Relaxed structures from a DFT study of Si on In's site at the P core of the 90° Shockley partial in InP (F-43m)

They can include metastable forms and reference structures, such as a clean host or a free molecule. Learned potentials proposed many of the starting structures, and made any amorphous part.

The defect in the dipole's cell (In287P288Si, charge -2, net moment 1 μB), relaxed in r2SCAN:
576
Lattice="20.4103 -20.5032 0.021 22.9027 20.5032 -0.0398 0 0 16.707" pbc="T T T"
P 21.22 -17.523 0.023
In 23.613 -16.662 0.023
P 16.281 -14.095 0.024
P 23.51 -14.101 0.012
In 18.696 -13.241 0.021
P 11.417 -10.687 0.03
P 18.676 -10.676 0.013
In 13.839 -9.81 0.009
In 21.089 -9.821 0.008
P 21.14 -7.259 0.005
In 30.693 -6.492 0.012
In 8.948 -6.378 0.025
In 16.333 -6.398 0.002
In 23.551 -6.393 0
P 37.633 -3.857 0.046
P 8.848 -3.821 0.026
In 3.956 -2.987 0.019
In 18.935 -2.983 0
P 19.363 -0.447 -0.006
P 39.665 -0.432 -0.014
In 1.12 0.424 0.018
In 8.188 0.399 0.043
P 36.88 2.944 0.008
P 22.071 2.995 -0.012
In 39.282 3.841 -0.004
In 17.375 3.912 -0.006
In 24.496 3.861 -0.013
P 31.895 6.323 0.023
P 24.6 6.419 -0.009
P 17.436 6.456 -0.001
In 34.316 7.222 0.01
In 19.827 7.297 -0.009
In 27.028 7.252 -0.002
P 19.832 9.848 -0.003
P 27.052 9.818 -0.005
In 15.039 10.625 0.01
In 22.231 10.701 -0.01
In 29.476 10.665 0.009
P 15.001 13.165 0.047
P 29.438 13.232 -0.008
P 22.173 13.256 -0.011
In 17.359 14.098 0.008
In 24.579 14.105 -0.015
P 24.444 16.66 -0.024
In 19.594 17.528 -0.01
Si 33.026 -3.156 0.102
P 3.544 -0.446 0.08
In 37.198 0.368 0.078
In 31.898 3.729 0.078
In 14.537 0.597 0.201
P 33.529 -1.04 0.315
In 12.053 0.594 1.47
P 12.75 -3.726 1.935
In 12.668 -6.306 2.037
P 34.042 -3.923 2.017
P 30.124 -0.484 2.028
In 25.428 0.435 2.002
P 11.425 3.038 2.019
In 6.755 3.892 2.04
In 13.786 3.943 2.048
In 9.064 7.279 2.03
P 17.624 -17.508 2.117
In 20.028 -16.653 2.114
P 19.917 -14.094 2.105
P 27.082 -14.064 2.071
In 15.029 -13.275 2.115
In 22.32 -13.24 2.1
P 15.039 -10.689 2.103
P 22.289 -10.681 2.093
P 29.444 -10.684 2.074
In 31.856 -9.904 2.085
In 10.214 -9.781 2.122
In 17.463 -9.824 2.103
In 24.688 -9.814 2.09
P 31.831 -7.373 2.092
P 17.52 -7.255 2.105
P 24.728 -7.26 2.085
P 10.228 -7.19 2.11
In 34.189 -6.473 2.124
In 19.948 -6.399 2.096
In 27.13 -6.406 2.083
P 27.29 -3.856 2.053
P 5.216 -3.825 2.119
P 20.11 -3.838 2.098
In 22.542 -2.961 2.081
In 29.699 -2.995 2.07
In 15.277 -2.931 2.061
In 36.406 -2.858 2.07
P 15.901 -0.443 2.116
P 22.964 -0.422 2.059
In 4.788 0.425 2.146
In 18.271 0.431 2.104
In 40.866 0.439 2.058
P 33.104 2.765 2.147
P 4.393 2.973 2.085
P 18.505 2.99 2.08
P 25.719 2.988 2.057
In 35.579 3.676 2.112
In 28.189 3.793 2.065
In 20.899 3.863 2.08
P 35.52 6.295 2.087
P 21 6.422 2.08
P 28.251 6.372 2.073
P 13.84 6.476 2.079
In 30.695 7.199 2.123
In 16.241 7.277 2.089
In 23.406 7.282 2.08
P 16.237 9.822 2.102
P 23.431 9.842 2.081
P 30.709 9.793 2.094
In 18.625 10.688 2.084
In 25.845 10.694 2.081
P 18.567 13.237 2.084
P 25.804 13.257 2.078
In 20.956 14.101 2.076
In 28.223 14.117 2.083
P 20.816 16.65 2.066
In 23.205 17.512 2.063
P 22.866 20.06 2.059
In 7.64 -2.923 2.152
P 35.965 -0.375 2.157
P 7.242 -0.382 2.263
In 32.679 0.184 2.378
P 12.317 -0.425 3.859
P 37.624 -3.855 4.127
In 26.143 -2.977 4.149
In 11.64 -2.891 4.095
P 26.492 -0.436 4.137
In 28.928 0.375 4.097
In 37.366 0.427 4.055
P 14.923 2.972 4.12
In 10.266 3.939 4.118
In 24.515 3.852 4.148
P 10.259 6.481 4.12
In 19.595 17.526 4.143
P 21.229 -17.519 4.203
In 23.627 -16.664 4.198
P 16.297 -14.084 4.198
P 23.51 -14.107 4.188
In 18.71 -13.235 4.193
In 25.903 -13.249 4.177
P 11.419 -10.697 4.202
P 18.686 -10.675 4.186
P 25.856 -10.697 4.176
In 28.252 -9.863 4.167
In 13.829 -9.778 4.181
In 21.098 -9.821 4.182
P 21.149 -7.263 4.177
P 28.248 -7.325 4.172
P 13.858 -7.19 4.158
In 30.653 -6.554 4.179
In 16.308 -6.367 4.187
In 23.556 -6.391 4.172
In 9.025 -6.249 4.201
P 30.66 -4.044 4.161
P 16.43 -3.803 4.192
P 23.722 -3.838 4.159
P 9.061 -3.641 4.209
In 3.928 -2.997 4.198
In 18.899 -2.962 4.176
P 3.547 -0.451 4.19
P 19.35 -0.429 4.23
P 39.786 -0.427 4.181
In 1.14 0.431 4.175
In 14.713 0.398 4.194
In 21.781 0.441 4.163
P 29.376 2.924 4.17
P 22.087 2.994 4.159
P 36.903 2.975 4.201
P 7.876 3.102 4.151
In 31.901 3.644 4.245
In 17.31 3.839 4.16
In 39.303 3.858 4.167
P 31.901 6.267 4.209
P 17.405 6.4 4.174
P 24.615 6.419 4.158
In 34.311 7.209 4.167
In 12.656 7.294 4.166
In 19.8 7.265 4.167
In 27.042 7.268 4.154
P 12.641 9.831 4.168
P 19.816 9.821 4.169
P 27.077 9.842 4.162
In 15.032 10.677 4.176
In 22.215 10.685 4.168
In 29.505 10.713 4.171
P 14.991 13.224 4.188
P 22.16 13.241 4.166
P 29.505 13.299 4.164
In 17.368 14.107 4.162
In 24.564 14.093 4.164
P 24.425 16.647 4.157
In 32.981 -3.092 4.274
In 8.362 0.583 4.391
P 32.443 -0.653 4.838
In 10.846 0.585 5.659
P 30.272 -0.542 6.047
In 22.536 -2.976 6.243
In 29.628 -2.998 6.22
P 36.3 -0.462 6.186
P 22.925 -0.436 6.247
In 25.337 0.449 6.223
P 11.434 3.035 6.18
P 25.698 2.997 6.242
In 20.891 3.847 6.244
In 28.154 3.841 6.229
In 13.824 3.859 6.223
P 13.837 6.416 6.234
P 28.236 6.407 6.249
In 9.068 7.279 6.221
In 23.405 7.268 6.246
P 18.564 13.229 6.245
In 28.211 14.093 6.246
P 20.809 16.652 6.238
In 23.204 17.516 6.248
P 17.624 -17.507 6.303
In 20.031 -16.654 6.296
P 19.914 -14.094 6.286
P 27.084 -14.067 6.279
In 15.069 -13.229 6.282
In 22.32 -13.243 6.279
P 15.052 -10.658 6.267
P 22.285 -10.684 6.273
P 29.451 -10.678 6.257
In 31.852 -9.862 6.278
In 10.214 -9.782 6.284
In 17.476 -9.815 6.272
In 24.683 -9.816 6.261
P 17.528 -7.254 6.261
P 24.719 -7.263 6.263
P 31.848 -7.327 6.28
P 10.227 -7.191 6.285
In 34.233 -6.483 6.325
In 19.952 -6.402 6.262
In 27.122 -6.414 6.261
In 12.666 -6.308 6.27
P 5.193 -3.855 6.277
P 27.238 -3.867 6.26
P 20.108 -3.847 6.25
P 12.738 -3.721 6.276
In 36.524 -3.01 6.259
In 7.605 -2.931 6.275
In 15.246 -2.915 6.304
P 6.996 -0.44 6.324
In 4.628 0.419 6.314
In 18.112 0.437 6.305
In 40.93 0.45 6.259
P 4.383 2.979 6.274
P 18.482 2.984 6.253
In 35.654 3.828 6.286
In 6.756 3.885 6.267
P 20.995 6.41 6.253
P 35.558 6.397 6.268
In 30.683 7.217 6.266
In 16.223 7.275 6.255
P 16.223 9.828 6.264
P 23.425 9.83 6.254
P 30.705 9.805 6.258
In 18.619 10.679 6.253
In 25.841 10.677 6.25
P 25.793 13.239 6.25
In 20.954 14.1 6.255
P 22.935 20.073 6.26
P 34.192 -3.95 6.353
P 15.653 -0.377 6.418
P 33.242 2.887 6.379
In 33.94 0.39 6.611
P 10.575 -0.441 8.035
In 28.977 0.405 8.099
In 28.277 -9.814 8.341
P 28.303 -7.264 8.346
P 13.89 -7.235 8.335
In 23.539 -6.4 8.349
P 30.784 -3.866 8.332
P 16.485 -3.844 8.348
P 23.678 -3.845 8.345
In 18.933 -2.986 8.349
In 26.082 -2.958 8.325
In 11.266 -2.911 8.267
P 19.35 -0.45 8.341
P 26.498 -0.431 8.296
In 21.754 0.444 8.322
In 37.387 0.403 8.27
P 7.934 2.976 8.332
P 22.07 2.993 8.337
P 29.366 2.957 8.308
P 15.004 3.107 8.334
In 10.294 3.891 8.279
In 17.376 3.918 8.343
In 24.497 3.857 8.328
P 10.255 6.438 8.301
P 24.6 6.417 8.34
P 17.433 6.465 8.345
In 12.655 7.251 8.32
In 19.827 7.3 8.342
In 27.026 7.257 8.341
P 12.646 9.79 8.326
P 27.05 9.821 8.345
P 19.824 9.853 8.349
In 22.227 10.698 8.344
P 29.437 13.229 8.341
P 22.166 13.254 8.347
In 17.38 14.049 8.346
In 24.575 14.1 8.342
P 24.437 16.655 8.34
In 19.627 17.5 8.346
P 21.23 -17.521 8.388
In 23.622 -16.657 8.381
P 16.282 -14.088 8.378
P 23.516 -14.097 8.368
In 18.699 -13.239 8.374
In 25.898 -13.199 8.352
P 11.412 -10.677 8.382
P 18.673 -10.676 8.366
P 25.874 -10.651 8.351
In 13.837 -9.807 8.361
In 21.087 -9.824 8.36
P 21.13 -7.264 8.358
In 8.946 -6.377 8.376
In 16.33 -6.398 8.355
In 30.702 -6.419 8.353
P 37.676 -3.913 8.359
P 8.847 -3.82 8.378
In 3.952 -2.992 8.379
P 39.784 -0.446 8.35
In 1.16 0.429 8.415
In 8.186 0.399 8.398
P 36.89 2.941 8.374
In 31.857 3.734 8.397
In 39.297 3.853 8.355
P 31.883 6.329 8.366
In 34.301 7.237 8.35
In 15.034 10.647 8.364
In 29.477 10.661 8.35
P 14.993 13.192 8.404
In 33.188 -3.075 8.548
P 3.572 -0.448 8.453
In 14.543 0.594 8.551
P 33.939 -0.612 9.131
In 12.056 0.593 9.821
P 35.954 -0.614 10.14
P 12.751 -3.725 10.288
P 29.934 -0.477 10.276
P 27.084 -14.064 10.425
P 22.283 -10.684 10.446
P 29.445 -10.686 10.425
In 31.855 -9.903 10.427
In 24.682 -9.82 10.442
P 31.837 -7.371 10.421
P 24.716 -7.267 10.436
In 19.938 -6.406 10.449
In 27.117 -6.416 10.425
In 12.668 -6.305 10.391
P 27.221 -3.864 10.411
In 22.521 -2.97 10.438
In 29.618 -3.02 10.403
In 15.279 -2.932 10.415
P 22.88 -0.426 10.43
In 25.308 0.449 10.37
P 4.398 2.972 10.443
P 11.427 3.037 10.37
P 18.505 2.99 10.429
P 25.695 2.993 10.418
In 35.532 3.703 10.435
In 28.161 3.818 10.409
In 6.759 3.892 10.395
In 13.789 3.941 10.399
In 20.901 3.861 10.432
P 35.5 6.309 10.431
P 21 6.422 10.433
P 28.237 6.39 10.431
P 13.842 6.475 10.428
In 9.066 7.277 10.383
In 16.241 7.282 10.439
In 23.407 7.28 10.431
P 23.43 9.841 10.434
P 30.705 9.803 10.443
In 18.623 10.684 10.446
In 25.845 10.692 10.435
P 25.804 13.254 10.434
In 20.953 14.094 10.441
In 28.225 14.112 10.436
In 23.2 17.506 10.432
P 22.863 20.056 10.438
P 17.631 -17.507 10.476
In 20.037 -16.65 10.474
P 19.913 -14.094 10.461
In 15.02 -13.276 10.465
In 22.318 -13.242 10.454
P 15.031 -10.692 10.457
In 10.212 -9.775 10.475
In 17.457 -9.829 10.456
P 17.511 -7.261 10.459
P 10.228 -7.185 10.463
In 34.213 -6.533 10.543
P 5.218 -3.829 10.476
P 20.093 -3.846 10.455
In 36.496 -3.116 10.464
In 7.642 -2.925 10.507
P 15.903 -0.444 10.471
In 4.801 0.426 10.518
In 18.273 0.431 10.458
In 40.87 0.446 10.455
P 33.015 2.869 10.545
In 30.68 7.213 10.462
P 16.231 9.83 10.457
P 18.561 13.236 10.457
P 20.805 16.647 10.451
P 7.252 -0.384 10.623
P 34.149 -4.003 10.706
In 32.27 0.396 10.785
P 12.32 -0.424 12.212
In 11.642 -2.89 12.448
In 28.803 0.411 12.361
In 37.082 0.42 12.42
P 16.272 -14.107 12.548
P 23.505 -14.111 12.543
In 18.691 -13.252 12.547
In 25.898 -13.257 12.531
P 18.674 -10.689 12.54
P 25.847 -10.706 12.528
In 28.244 -9.881 12.517
In 13.828 -9.778 12.537
In 21.087 -9.832 12.535
P 21.138 -7.272 12.531
P 28.232 -7.343 12.515
P 13.856 -7.19 12.513
In 30.644 -6.611 12.511
In 16.306 -6.369 12.543
In 23.544 -6.401 12.523
P 30.616 -4.097 12.475
P 16.427 -3.805 12.55
P 23.699 -3.846 12.523
In 18.894 -2.965 12.537
In 26.114 -2.987 12.513
P 26.412 -0.438 12.483
P 39.566 -0.433 12.453
In 14.716 0.398 12.549
P 29.343 2.933 12.52
P 14.925 2.972 12.473
P 22.079 2.995 12.52
P 36.843 2.969 12.51
P 7.879 3.099 12.505
In 17.313 3.836 12.511
In 39.279 3.832 12.509
In 10.269 3.934 12.471
In 24.504 3.86 12.508
P 17.407 6.396 12.522
P 24.612 6.424 12.517
P 10.258 6.476 12.473
In 34.304 7.218 12.527
In 12.656 7.285 12.516
In 19.801 7.265 12.523
In 27.039 7.274 12.518
P 12.639 9.821 12.513
P 19.816 9.823 12.53
P 27.077 9.845 12.52
In 22.216 10.683 12.525
In 29.504 10.714 12.526
P 22.16 13.24 12.528
P 29.507 13.299 12.518
In 24.566 14.091 12.522
P 24.426 16.646 12.52
In 19.575 17.525 12.529
P 21.232 -17.523 12.56
In 23.629 -16.666 12.554
P 11.416 -10.692 12.555
In 9.028 -6.249 12.556
P 37.613 -3.867 12.618
P 9.064 -3.642 12.563
In 3.93 -2.999 12.555
P 3.54 -0.454 12.552
P 19.334 -0.429 12.598
In 1.131 0.426 12.55
In 21.759 0.444 12.55
In 31.844 3.738 12.643
P 31.875 6.328 12.576
In 15.038 10.641 12.556
P 14.998 13.184 12.609
In 17.366 14.085 12.552
In 8.37 0.582 12.749
In 32.896 -3.138 12.778
P 32.185 -0.655 13.208
In 10.852 0.584 14.015
P 30.188 -0.646 14.234
P 11.436 3.034 14.535
P 17.599 -17.515 14.64
In 20.014 -16.667 14.641
P 19.901 -14.105 14.637
P 27.08 -14.073 14.632
In 22.307 -13.253 14.631
In 15.059 -13.241 14.64
P 15.048 -10.668 14.62
P 22.276 -10.692 14.626
P 29.442 -10.692 14.609
In 31.849 -9.899 14.628
In 10.217 -9.784 14.645
In 17.473 -9.821 14.627
In 24.674 -9.828 14.614
P 31.821 -7.365 14.626
P 17.528 -7.259 14.616
P 24.707 -7.274 14.614
P 10.228 -7.192 14.641
In 19.952 -6.403 14.619
In 27.111 -6.445 14.608
In 12.667 -6.308 14.626
P 5.199 -3.856 14.63
P 27.228 -3.894 14.619
P 20.109 -3.847 14.611
P 12.738 -3.722 14.631
In 29.637 -3.136 14.575
In 22.537 -2.973 14.612
In 7.609 -2.932 14.629
P 22.946 -0.433 14.62
P 36.107 -0.437 14.573
In 40.773 0.427 14.574
In 25.361 0.456 14.613
P 4.385 2.976 14.627
P 18.479 2.984 14.609
P 25.689 3.002 14.605
In 20.887 3.849 14.604
In 28.141 3.834 14.595
In 35.621 3.8 14.647
In 6.757 3.88 14.62
In 13.825 3.858 14.577
P 13.836 6.414 14.588
P 20.995 6.411 14.609
P 28.235 6.401 14.612
P 35.547 6.376 14.615
In 9.064 7.268 14.574
In 16.23 7.252 14.612
In 23.403 7.269 14.605
P 16.238 9.8 14.63
P 23.428 9.83 14.609
P 30.702 9.819 14.623
In 18.622 10.682 14.619
In 25.843 10.678 14.609
P 18.565 13.235 14.633
P 25.797 13.238 14.605
In 20.952 14.108 14.612
In 28.215 14.092 14.601
P 20.805 16.664 14.607
In 23.197 17.526 14.602
P 22.826 20.075 14.584
In 34.194 -6.518 14.717
In 36.404 -2.97 14.712
In 15.245 -2.915 14.661
P 6.998 -0.442 14.678
In 4.632 0.418 14.667
In 18.107 0.438 14.673
P 33.2 2.888 14.721
In 30.674 7.237 14.651
P 15.648 -0.376 14.778
P 34.052 -3.957 14.919
In 33.685 0.357 14.945
P 10.576 -0.442 16.389
In 11.266 -2.912 16.622
P 26.665 -0.433 16.609
In 29.192 0.392 16.568
P 29.407 2.95 16.65
In 10.294 3.89 16.634
In 25.892 -13.206 16.705
P 25.867 -10.658 16.704
In 28.271 -9.829 16.696
P 28.286 -7.278 16.7
P 13.893 -7.236 16.689
P 30.88 -3.93 16.695
P 16.487 -3.843 16.703
P 23.711 -3.833 16.701
In 26.126 -2.955 16.697
In 21.772 0.443 16.692
P 7.935 2.975 16.686
P 15.002 3.108 16.69
P 10.254 6.436 16.656
In 12.655 7.247 16.676
P 12.644 9.787 16.685
